Relaxed surfaces of NiZnGe6Cu16 (Pm)

Miller indices refer to the conventional cell with roughly a = 15.8 Å, b = 4.2 Å, c = 4.6 Å, beta = 90.1°. A slab's termination, or an adsorbate's site, needn't be the most stable one. Unless it was free, the lattice is the bulk crystal's, which may come from another functional.

A (001) slab (48 Cu, 18 Ge, 3 Ni and 3 Zn atoms), relaxed in r2SCAN with the first 24 atoms held:
72
Lattice="4.159 0 0 0 15.703 0 0 0 26.4452" pbc="T T F"
Ni 0 11.808 11.633
Cu 0 1.241 11.679
Ge 0 3.838 11.722
Ge 0 9.327 11.732
Ge 0 14.304 11.749
Zn 0 6.569 11.754
Cu 2.079 2.571 12.475
Cu 2.079 5.193 12.451
Cu 2.079 7.934 12.463
Cu 2.079 10.52 12.539
Cu 2.079 13.077 12.536
Cu 2.079 15.65 12.482
Cu 0 2.568 13.952
Cu 0 5.214 13.963
Cu 0 7.886 13.973
Cu 0 10.51 13.97
Cu 0 13.072 13.971
Cu 0 15.682 13.962
Ge 2.079 6.544 14.631
Ge 2.079 1.287 14.706
Cu 2.079 3.91 14.741
Cu 2.079 9.173 14.766
Ge 2.079 11.787 14.812
Cu 2.079 14.388 14.777
Ge 0 3.794 7.154
Zn 0 6.574 7.209
Ge 0 9.384 7.175
Ge 0 14.297 7.207
Cu 0 1.207 7.3
Ni 0 11.834 7.324
Cu 2.079 5.196 7.775
Cu 2.079 7.934 7.789
Cu 2.079 2.605 7.886
Cu 2.079 10.515 7.938
Cu 2.079 15.622 7.913
Cu 2.079 13.069 7.951
Cu 0 2.599 9.432
Cu 0 5.196 9.405
Cu 0 7.897 9.413
Cu 0 10.483 9.443
Cu 0 13.098 9.45
Cu 0 15.66 9.45
Ge 2.079 6.543 10.003
Ge 2.079 1.301 10.121
Cu 2.079 3.939 10.134
Cu 2.079 9.147 10.153
Cu 2.079 14.381 10.204
Ge 2.079 11.775 10.255
Ni 0 11.795 16.231
Cu 0 1.258 16.268
Ge 0 3.862 16.311
Ge 0 9.292 16.32
Ge 0 14.317 16.32
Zn 0 6.568 16.365
Cu 2.079 2.564 16.995
Cu 2.079 5.244 16.998
Cu 2.079 7.879 17.011
Cu 2.079 15.681 17.008
Cu 2.079 10.507 17.055
Cu 2.079 13.071 17.056
Cu 0 -0.001 18.55
Cu 0 2.567 18.544
Cu 0 5.239 18.576
Cu 0 7.861 18.591
Cu 0 10.515 18.574
Cu 0 13.053 18.569
Cu 2.079 3.905 19.127
Ge 2.079 1.291 19.241
Cu 2.079 9.17 19.178
Cu 2.079 14.396 19.185
Ge 2.079 6.544 19.264
Ge 2.079 11.785 19.278

A (100) slab (32 Cu, 12 Ge, 2 Ni and 2 Zn atoms), relaxed in r2SCAN with the first 20 atoms held:
48
Lattice="4.159 0 0 0 9.1254 0 0 0 29.8663" pbc="T T F"
Ge 2.079 1.487 12.35
Cu 0 3.023 12.398
Ge 2.079 6.05 12.35
Cu 0 7.585 12.398
Cu 0 0.744 13.659
Cu 2.079 3.827 13.692
Cu 0 5.307 13.659
Cu 2.079 8.389 13.692
Cu 2.079 1.559 14.953
Ge 0 3.093 15.037
Cu 2.079 6.122 14.953
Ge 0 7.656 15.037
Cu 0 0.754 16.269
Cu 2.079 3.881 16.264
Cu 0 5.316 16.269
Cu 2.079 8.444 16.264
Ni 0 2.978 17.534
Ni 0 7.541 17.534
Ge 2.079 1.595 17.553
Ge 2.079 6.158 17.553
Ge 2.079 1.425 7.166
Zn 0 2.981 7.232
Cu 0 0.716 8.453
Cu 2.079 3.775 8.468
Cu 0 5.177 8.591
Cu 2.079 8.464 8.565
Ge 0 7.545 9.503
Cu 2.079 6.102 9.658
Cu 2.079 1.546 9.794
Ge 0 3.019 9.87
Cu 0 0.638 11.091
Cu 2.079 3.878 11.084
Cu 0 5.344 11.114
Cu 2.079 8.327 11.087
Cu 0 0.799 18.792
Cu 2.079 3.851 18.794
Cu 0 5.241 18.806
Cu 2.079 8.519 18.799
Ge 0 7.643 19.954
Cu 2.079 6.176 20.095
Cu 2.079 1.614 20.223
Ge 0 3.066 20.279
Cu 0 0.69 21.296
Cu 2.079 3.966 21.296
Cu 0 5.341 21.446
Cu 2.079 8.416 21.387
Zn 0 7.636 22.623
Ge 2.079 6.074 22.692

A (010) slab (48 Cu, 18 Ge, 3 Ni and 3 Zn atoms), relaxed in r2SCAN with the first 24 atoms held:
72
Lattice="4.5627 0 0 0.0059 15.703 0 0 0 24.5374" pbc="T T F"
Cu 0.738 0.017 11.229
Ge 3.087 1.396 11.229
Cu 0.748 2.627 11.229
Ni 2.972 3.893 11.229
Cu 0.748 5.189 11.229
Ge 3.072 6.373 11.229
Cu 0.751 7.813 11.229
Zn 3.096 9.131 11.229
Cu 0.743 10.485 11.229
Ge 3.064 11.862 11.229
Cu 0.733 13.131 11.229
Cu 3.023 14.459 11.229
Cu 3.821 0.05 13.308
Cu 1.554 1.311 13.308
Cu 3.875 2.623 13.308
Ge 1.59 3.912 13.308
Cu 3.88 5.18 13.308
Cu 1.544 6.526 13.308
Cu 3.804 7.766 13.308
Ge 1.41 9.155 13.308
Cu 3.794 10.507 13.308
Cu 1.521 11.789 13.308
Cu 3.818 13.129 13.308
Ge 1.487 14.412 13.308
Zn 3.052 9.127 6.847
Ge 3.057 1.4 6.93
Ge 3.043 6.352 6.931
Ge 3.031 11.878 6.925
Cu 0.732 7.815 7.049
Cu 0.727 10.48 7.041
Cu 0.747 0.045 7.084
Cu 0.733 2.624 7.077
Cu 0.733 5.21 7.077
Cu 0.731 13.08 7.074
Cu 3.049 14.483 7.08
Ni 2.969 3.876 7.223
Cu 1.563 6.555 9.135
Cu 3.788 7.796 9.135
Ge 1.432 9.159 9.083
Cu 3.778 10.51 9.128
Cu 1.542 11.765 9.14
Cu 3.802 13.083 9.144
Ge 1.483 14.397 9.101
Cu 3.82 0.05 9.155
Cu 1.585 1.309 9.152
Cu 3.868 2.588 9.158
Ge 1.555 3.921 9.155
Cu 3.857 5.236 9.154
Ni 2.953 3.895 15.348
Cu 0.747 0 15.403
Ge 3.088 1.391 15.423
Cu 0.744 2.64 15.388
Cu 0.743 5.175 15.381
Ge 3.073 6.373 15.43
Cu 0.754 7.847 15.407
Zn 3.042 9.135 15.412
Cu 0.748 10.445 15.398
Ge 3.075 11.869 15.439
Cu 0.745 13.152 15.389
Cu 2.996 14.451 15.379
Cu 3.813 0.011 17.453
Cu 1.531 1.309 17.472
Cu 3.853 2.636 17.466
Ge 1.577 3.919 17.537
Cu 3.858 5.189 17.474
Cu 1.522 6.531 17.47
Cu 3.8 7.826 17.46
Cu 3.796 10.462 17.466
Cu 1.501 11.786 17.458
Cu 3.818 13.134 17.474
Ge 1.523 14.398 17.606
Ge 1.472 9.16 17.653

A (001) slab (32 Cu, 12 Ge, 2 Ni and 2 Zn atoms), relaxed in RPBE with the first 24 atoms held:
48
Lattice="4.2632 0 0 0 16.0955 0 0 0 22.0906" pbc="T T F"
Cu 0 2.631 9.436
Cu 0 5.342 9.449
Cu 0 16.076 9.446
Cu 0 8.089 9.46
Cu 0 10.781 9.458
Cu 0 13.397 9.459
Ge 2.132 6.71 10.132
Ge 2.132 1.319 10.221
Cu 2.132 4.008 10.241
Cu 2.132 9.404 10.265
Ge 2.132 12.085 10.34
Cu 2.132 14.75 10.276
Cu 0 1.268 11.793
Ge 0 3.927 11.817
Ge 0 9.573 11.832
Ni 0 12.106 11.75
Ge 0 14.657 11.849
Zn 0 6.734 11.873
Cu 2.132 2.632 12.606
Cu 2.132 5.314 12.576
Cu 2.132 8.141 12.587
Cu 2.132 16.037 12.609
Cu 2.132 10.787 12.676
Cu 2.132 13.405 12.669
Ge 0 3.892 7.157
Zn 0 6.753 7.192
Ge 0 9.632 7.158
Ge 0 14.646 7.17
Cu 0 1.236 7.256
Ni 0 12.129 7.299
Cu 2.132 5.332 7.807
Cu 2.132 8.141 7.82
Cu 2.132 2.664 7.883
Cu 2.132 10.784 7.933
Cu 2.132 13.398 7.933
Cu 2.132 16.011 7.89
Cu 0 2.625 14.158
Cu 0 5.375 14.174
Cu 0 8.055 14.195
Cu 0 10.781 14.2
Cu 0 13.379 14.199
Cu 0 16.091 14.173
Cu 2.132 4.004 14.764
Cu 2.132 9.395 14.819
Cu 2.132 14.758 14.84
Ge 2.132 1.324 14.886
Ge 2.132 6.704 14.869
Ge 2.132 12.082 14.936

A (001) slab (32 Cu, 12 Ge, 2 Ni and 2 Zn atoms), relaxed in RPBE with the first 24 atoms held:
48
Lattice="4.2632 0 0 0 16.0955 0 0 0 22.0906" pbc="T T F"
Ge 0 3.892 5.907
Zn 0 6.753 5.942
Ge 0 9.632 5.908
Ge 0 14.646 5.92
Cu 0 1.236 6.006
Ni 0 12.129 6.049
Cu 2.132 2.664 6.633
Cu 2.132 5.332 6.557
Cu 2.132 8.141 6.57
Cu 2.132 16.011 6.64
Cu 2.132 10.784 6.683
Cu 2.132 13.398 6.683
Cu 0 2.631 8.186
Cu 0 5.342 8.199
Cu 0 8.089 8.21
Cu 0 10.781 8.208
Cu 0 13.397 8.209
Cu 0 16.076 8.196
Ge 2.132 6.71 8.882
Ge 2.132 1.319 8.971
Cu 2.132 4.008 8.991
Cu 2.132 9.404 9.015
Cu 2.132 14.75 9.026
Ge 2.132 12.085 9.09
Ni 0 12.095 10.534
Cu 0 1.284 10.572
Ge 0 3.956 10.645
Ge 0 9.542 10.629
Ge 0 14.668 10.629
Zn 0 6.741 10.673
Cu 2.132 2.623 11.29
Cu 2.132 5.391 11.285
Cu 2.132 8.071 11.313
Cu 2.132 16.075 11.318
Cu 2.132 10.774 11.361
Cu 2.132 13.397 11.368
Cu 0 2.626 12.915
Cu 0 10.783 12.943
Cu 0 13.381 12.943
Cu 0 16.089 12.925
Cu 0 5.377 12.956
Cu 0 8.065 12.978
Cu 2.132 4.009 13.466
Cu 2.132 9.398 13.536
Cu 2.132 14.759 13.549
Ge 2.132 1.331 13.602
Ge 2.132 6.705 13.634
Ge 2.132 12.078 13.639

A (001) slab (32 Cu, 12 Ge, 2 Ni and 2 Zn atoms), relaxed in RPBE with the first 24 atoms held:
48
Lattice="4.2632 0 0 0 16.0955 0 0 0 22.0906" pbc="T T F"
Ge 2.132 12.082 5.905
Ge 2.132 1.324 5.954
Ge 2.132 6.704 5.971
Cu 2.132 9.395 6.021
Cu 2.132 14.758 6
Cu 2.132 4.004 6.076
Cu 0 8.055 6.646
Cu 0 10.781 6.64
Cu 0 13.379 6.641
Cu 0 2.625 6.682
Cu 0 5.375 6.667
Cu 0 16.091 6.667
Cu 2.132 2.632 8.235
Cu 2.132 10.787 8.165
Cu 2.132 13.405 8.171
Cu 2.132 16.037 8.231
Cu 2.132 5.314 8.264
Cu 2.132 8.141 8.254
Cu 0 1.268 9.048
Ge 0 3.927 9.024
Zn 0 6.734 8.968
Ge 0 9.573 9.009
Ge 0 14.657 8.991
Ni 0 12.106 9.09
Ge 2.132 12.069 10.53
Cu 2.132 4.042 10.649
Cu 2.132 9.372 10.625
Cu 2.132 14.74 10.568
Ge 2.132 1.323 10.692
Ge 2.132 6.713 10.853
Cu 0 2.659 11.338
Cu 0 10.747 11.334
Cu 0 13.425 11.325
Cu 0 16.038 11.326
Cu 0 5.327 11.381
Cu 0 8.103 11.371
Cu 2.132 10.779 12.905
Cu 2.132 13.394 12.89
Cu 2.132 16 12.945
Cu 2.132 2.665 12.968
Cu 2.132 5.325 13.108
Cu 2.132 8.144 13.095
Cu 0 1.229 13.525
Ni 0 12.132 13.487
Ge 0 14.645 13.636
Ge 0 3.873 13.667
Zn 0 6.751 13.669
Ge 0 9.642 13.671

A (001) slab with H added as an adsorbate (64 Cu, 24 Ge, 1 H, 4 Ni and 4 Zn atoms), relaxed in RPBE with the first 48 atoms held:
97
Lattice="8.5264 0 0 0 16.0955 0 0 0 22.0906" pbc="T T F"
Ge 2.132 12.082 5.905
Ge 6.395 12.082 5.905
Ge 2.132 1.324 5.954
Ge 6.395 1.324 5.954
Ge 2.132 6.704 5.971
Ge 6.395 6.704 5.971
Cu 2.132 9.395 6.021
Cu 6.395 9.395 6.021
Cu 2.132 14.758 6
Cu 6.395 14.758 6
Cu 2.132 4.004 6.076
Cu 6.395 4.004 6.076
Cu 0 8.055 6.646
Cu 4.263 8.055 6.646
Cu 0 10.781 6.64
Cu 4.263 10.781 6.64
Cu 0 13.379 6.641
Cu 4.263 13.379 6.641
Cu 0 2.625 6.682
Cu 4.263 2.625 6.682
Cu 0 5.375 6.667
Cu 4.263 5.375 6.667
Cu 0 16.091 6.667
Cu 4.263 16.091 6.667
Cu 2.132 2.632 8.235
Cu 6.395 2.632 8.235
Cu 2.132 10.787 8.165
Cu 6.395 10.787 8.165
Cu 2.132 13.405 8.171
Cu 6.395 13.405 8.171
Cu 2.132 16.037 8.231
Cu 6.395 16.037 8.231
Cu 2.132 5.314 8.264
Cu 6.395 5.314 8.264
Cu 2.132 8.141 8.254
Cu 6.395 8.141 8.254
Cu 0 1.268 9.048
Cu 4.263 1.268 9.048
Ge 0 3.927 9.024
Ge 4.263 3.927 9.024
Zn 0 6.734 8.968
Zn 4.263 6.734 8.968
Ge 0 9.573 9.009
Ge 4.263 9.573 9.009
Ge 0 14.657 8.991
Ge 4.263 14.657 8.991
Ni 0 12.106 9.09
Ni 4.263 12.106 9.09
Ge 2.135 12.074 10.529
Ge 6.398 12.076 10.546
Cu 2.131 4.038 10.628
Cu 6.396 4.034 10.622
Cu 2.136 9.398 10.642
Cu 6.391 9.391 10.612
Cu 2.136 14.714 10.594
Cu 6.392 14.727 10.567
Ge 2.132 1.314 10.7
Ge 6.396 1.314 10.686
Ge 6.394 6.711 10.84
Ge 2.133 6.715 10.864
Cu 0.002 2.665 11.314
Cu 4.264 2.665 11.317
Cu 0 5.321 11.341
Cu 4.264 5.317 11.345
Cu 4.264 8.096 11.327
Cu 8.523 8.096 11.316
Cu 0.014 10.75 11.323
Cu 4.259 10.752 11.338
Cu 0.013 13.422 11.321
Cu 4.262 13.42 11.336
Cu 0 16.042 11.299
Cu 4.26 16.043 11.304
Cu 6.43 10.792 12.918
Cu 6.429 13.382 12.913
Cu 2.136 15.994 12.944
Cu 6.388 16.007 12.927
Cu 2.132 2.671 12.958
Cu 6.395 2.676 12.954
Cu 2.159 10.757 12.999
Cu 2.164 13.415 12.977
Cu 2.133 5.309 13.096
Cu 6.393 5.305 13.086
Cu 6.388 8.14 13.066
Cu 2.136 8.159 13.088
Cu 0.001 1.249 13.491
Cu 4.263 1.247 13.497
Ni 0.053 12.12 13.523
Ni 4.32 12.117 13.498
Ge -0.001 3.895 13.638
Ge 4.266 3.891 13.647
Zn -0.001 6.739 13.628
Zn 4.262 6.742 13.634
Ge 4.305 9.598 13.641
Ge 8.517 9.564 13.616
Ge 4.296 14.67 13.616
Ge 8.514 14.692 13.597
H 1.633 12.103 14.023

A (001) slab with H added as an adsorbate (64 Cu, 24 Ge, 1 H, 4 Ni and 4 Zn atoms), relaxed in RPBE with the first 48 atoms held:
97
Lattice="8.5264 0 0 0 16.0955 0 0 0 22.0906" pbc="T T F"
Ge 0 3.892 5.907
Ge 4.263 3.892 5.907
Zn 0 6.753 5.942
Zn 4.263 6.753 5.942
Ge 0 9.632 5.908
Ge 4.263 9.632 5.908
Ge 0 14.646 5.92
Ge 4.263 14.646 5.92
Cu 0 1.236 6.006
Cu 4.263 1.236 6.006
Ni 0 12.129 6.049
Ni 4.263 12.129 6.049
Cu 2.132 2.664 6.633
Cu 6.395 2.664 6.633
Cu 2.132 5.332 6.557
Cu 6.395 5.332 6.557
Cu 2.132 8.141 6.57
Cu 6.395 8.141 6.57
Cu 2.132 16.011 6.64
Cu 6.395 16.011 6.64
Cu 2.132 10.784 6.683
Cu 6.395 10.784 6.683
Cu 2.132 13.398 6.683
Cu 6.395 13.398 6.683
Cu 0 2.631 8.186
Cu 4.263 2.631 8.186
Cu 0 5.342 8.199
Cu 4.263 5.342 8.199
Cu 0 8.089 8.21
Cu 4.263 8.089 8.21
Cu 0 10.781 8.208
Cu 4.263 10.781 8.208
Cu 0 13.397 8.209
Cu 4.263 13.397 8.209
Cu 0 16.076 8.196
Cu 4.263 16.076 8.196
Ge 2.132 6.71 8.882
Ge 6.395 6.71 8.882
Ge 2.132 1.319 8.971
Ge 6.395 1.319 8.971
Cu 2.132 4.008 8.991
Cu 6.395 4.008 8.991
Cu 2.132 9.404 9.015
Cu 6.395 9.404 9.015
Cu 2.132 14.75 9.026
Cu 6.395 14.75 9.026
Ge 2.132 12.085 9.09
Ge 6.395 12.085 9.09
Ni 4.266 12.092 10.532
Cu 0.001 1.288 10.561
Cu 4.264 1.286 10.555
Ge 4.265 3.954 10.637
Ge 0 9.555 10.605
Ge 4.261 9.568 10.614
Ni 8.522 12.072 10.551
Ge 0 14.669 10.634
Ge 4.265 14.679 10.615
Ge 8.525 3.971 10.66
Zn 0 6.79 10.749
Zn 4.266 6.778 10.695
Cu 2.135 5.389 11.23
Cu 6.395 5.391 11.24
Cu 2.13 2.624 11.257
Cu 6.396 2.623 11.262
Cu 2.127 8.101 11.327
Cu 6.398 8.1 11.34
Cu 2.132 13.415 11.333
Cu 6.397 13.41 11.342
Cu 2.13 16.086 11.302
Cu 6.397 16.085 11.306
Cu 2.123 10.777 11.365
Cu 6.394 10.773 11.377
Cu 4.264 0.009 12.921
Cu 4.263 2.619 12.902
Cu 8.524 2.62 12.909
Cu 4.265 5.376 12.93
Cu 4.267 13.394 12.92
Cu 8.522 13.367 12.947
Cu 8.524 16.09 12.923
Cu 8.518 5.4 12.976
Cu 4.217 8.069 13.038
Cu 4.224 10.771 12.985
Cu 8.502 10.791 13.034
Cu 8.497 8.017 13.155
Cu 2.132 3.999 13.423
Cu 6.39 4.004 13.429
Cu 2.135 14.779 13.52
Cu 6.391 14.771 13.524
Ge 2.132 1.352 13.573
Ge 6.393 1.351 13.582
Ge 2.143 6.646 13.578
Ge 6.356 6.676 13.6
Cu 2.092 9.409 13.597
Cu 6.329 9.406 13.562
Ge 2.148 12.14 13.595
Ge 6.358 12.107 13.614
H 0.353 9.44 14.056

A (001) slab with H added as an adsorbate (64 Cu, 24 Ge, 1 H, 4 Ni and 4 Zn atoms), relaxed in RPBE with the first 48 atoms held:
97
Lattice="8.5264 0 0 0 16.0955 0 0 0 22.0906" pbc="T T F"
Ge 0 3.892 5.907
Ge 4.263 3.892 5.907
Zn 0 6.753 5.942
Zn 4.263 6.753 5.942
Ge 0 9.632 5.908
Ge 4.263 9.632 5.908
Ge 0 14.646 5.92
Ge 4.263 14.646 5.92
Cu 0 1.236 6.006
Cu 4.263 1.236 6.006
Ni 0 12.129 6.049
Ni 4.263 12.129 6.049
Cu 2.132 2.664 6.633
Cu 6.395 2.664 6.633
Cu 2.132 5.332 6.557
Cu 6.395 5.332 6.557
Cu 2.132 8.141 6.57
Cu 6.395 8.141 6.57
Cu 2.132 16.011 6.64
Cu 6.395 16.011 6.64
Cu 2.132 10.784 6.683
Cu 6.395 10.784 6.683
Cu 2.132 13.398 6.683
Cu 6.395 13.398 6.683
Cu 0 2.631 8.186
Cu 4.263 2.631 8.186
Cu 0 5.342 8.199
Cu 4.263 5.342 8.199
Cu 0 8.089 8.21
Cu 4.263 8.089 8.21
Cu 0 10.781 8.208
Cu 4.263 10.781 8.208
Cu 0 13.397 8.209
Cu 4.263 13.397 8.209
Cu 0 16.076 8.196
Cu 4.263 16.076 8.196
Ge 2.132 6.71 8.882
Ge 6.395 6.71 8.882
Ge 2.132 1.319 8.971
Ge 6.395 1.319 8.971
Cu 2.132 4.008 8.991
Cu 6.395 4.008 8.991
Cu 2.132 9.404 9.015
Cu 6.395 9.404 9.015
Cu 2.132 14.75 9.026
Cu 6.395 14.75 9.026
Ge 2.132 12.085 9.09
Ge 6.395 12.085 9.09
Ni 4.263 12.089 10.534
Cu 0 1.287 10.56
Cu 4.263 1.285 10.554
Ge 4.263 3.954 10.638
Ge 0 9.556 10.6
Ge 4.263 9.567 10.614
Ni 0 12.074 10.551
Ge 0 14.67 10.631
Ge 4.263 14.677 10.615
Ge 0 3.967 10.659
Zn 0 6.784 10.736
Zn 4.263 6.784 10.703
Cu 2.136 5.39 11.233
Cu 6.39 5.39 11.233
Cu 2.131 2.623 11.258
Cu 6.396 2.623 11.258
Cu 2.126 8.102 11.338
Cu 6.4 8.102 11.338
Cu 2.131 13.412 11.338
Cu 6.395 13.412 11.338
Cu 2.129 16.085 11.304
Cu 6.397 16.085 11.304
Cu 2.132 10.773 11.373
Cu 6.395 10.773 11.373
Cu 4.263 0.009 12.918
Cu 0 2.621 12.91
Cu 4.263 2.619 12.901
Cu 4.263 5.381 12.933
Cu 0 13.383 12.947
Cu 4.263 13.389 12.921
Cu 0 16.092 12.926
Cu 0 5.386 12.966
Cu 0 10.823 13.005
Cu 4.263 10.759 13
Cu 0 7.985 13.13
Cu 4.263 8.082 13.058
Cu 2.137 4.001 13.424
Cu 6.39 4.001 13.424
Cu 2.138 14.777 13.522
Cu 6.388 14.777 13.522
Ge 2.133 1.351 13.577
Ge 6.393 1.351 13.577
Ge 2.158 6.659 13.59
Ge 6.368 6.659 13.59
Cu 2.102 9.409 13.586
Cu 6.424 9.409 13.586
Ge 2.16 12.124 13.605
Ge 6.366 12.124 13.605
H 0 9.443 14.022

A (001) slab with H added as an adsorbate (64 Cu, 24 Ge, 1 H, 4 Ni and 4 Zn atoms), relaxed in RPBE with the first 48 atoms held:
97
Lattice="8.5264 0 0 0 16.0955 0 0 0 22.0906" pbc="T T F"
Ge 2.132 12.082 5.905
Ge 6.395 12.082 5.905
Ge 2.132 1.324 5.954
Ge 6.395 1.324 5.954
Ge 2.132 6.704 5.971
Ge 6.395 6.704 5.971
Cu 2.132 9.395 6.021
Cu 6.395 9.395 6.021
Cu 2.132 14.758 6
Cu 6.395 14.758 6
Cu 2.132 4.004 6.076
Cu 6.395 4.004 6.076
Cu 0 8.055 6.646
Cu 4.263 8.055 6.646
Cu 0 10.781 6.64
Cu 4.263 10.781 6.64
Cu 0 13.379 6.641
Cu 4.263 13.379 6.641
Cu 0 2.625 6.682
Cu 4.263 2.625 6.682
Cu 0 5.375 6.667
Cu 4.263 5.375 6.667
Cu 0 16.091 6.667
Cu 4.263 16.091 6.667
Cu 2.132 2.632 8.235
Cu 6.395 2.632 8.235
Cu 2.132 10.787 8.165
Cu 6.395 10.787 8.165
Cu 2.132 13.405 8.171
Cu 6.395 13.405 8.171
Cu 2.132 16.037 8.231
Cu 6.395 16.037 8.231
Cu 2.132 5.314 8.264
Cu 6.395 5.314 8.264
Cu 2.132 8.141 8.254
Cu 6.395 8.141 8.254
Cu 0 1.268 9.048
Cu 4.263 1.268 9.048
Ge 0 3.927 9.024
Ge 4.263 3.927 9.024
Zn 0 6.734 8.968
Zn 4.263 6.734 8.968
Ge 0 9.573 9.009
Ge 4.263 9.573 9.009
Ge 0 14.657 8.991
Ge 4.263 14.657 8.991
Ni 0 12.106 9.09
Ni 4.263 12.106 9.09
Ge 2.123 12.072 10.53
Ge 6.404 12.072 10.53
Cu 2.135 4.043 10.637
Cu 6.392 4.043 10.637
Cu 2.129 9.378 10.605
Cu 6.397 9.378 10.605
Cu 2.13 14.738 10.56
Cu 6.397 14.738 10.56
Ge 2.13 1.31 10.698
Ge 6.397 1.31 10.698
Ge 2.128 6.734 10.894
Ge 6.398 6.734 10.894
Cu 0 2.656 11.327
Cu 4.263 2.662 11.328
Cu 0 5.317 11.347
Cu 0 8.098 11.317
Cu 0 10.754 11.344
Cu 4.263 10.753 11.32
Cu 0 13.414 11.342
Cu 4.263 13.424 11.319
Cu 0 16.035 11.32
Cu 4.263 16.037 11.32
Cu 4.263 5.337 11.356
Cu 4.263 8.116 11.356
Cu 2.148 10.788 12.883
Cu 6.379 10.788 12.883
Cu 2.13 13.405 12.891
Cu 6.396 13.405 12.891
Cu 2.128 15.997 12.949
Cu 6.398 15.997 12.949
Cu 2.135 2.674 12.971
Cu 6.392 2.674 12.971
Cu 2.134 5.32 13.12
Cu 6.392 5.32 13.12
Cu 2.119 8.195 13.124
Cu 6.407 8.195 13.124
Cu 0 1.236 13.515
Cu 4.263 1.233 13.513
Ni 4.263 12.136 13.476
Ge 4.263 3.902 13.646
Zn 0 6.75 13.639
Ni 0 12.136 13.58
Ge 0 14.652 13.649
Ge 4.263 14.655 13.629
Ge 0 3.885 13.65
Zn 4.263 6.772 13.655
Ge 4.263 9.636 13.664
Ge 0 9.711 13.739
H 0 11.435 14.938
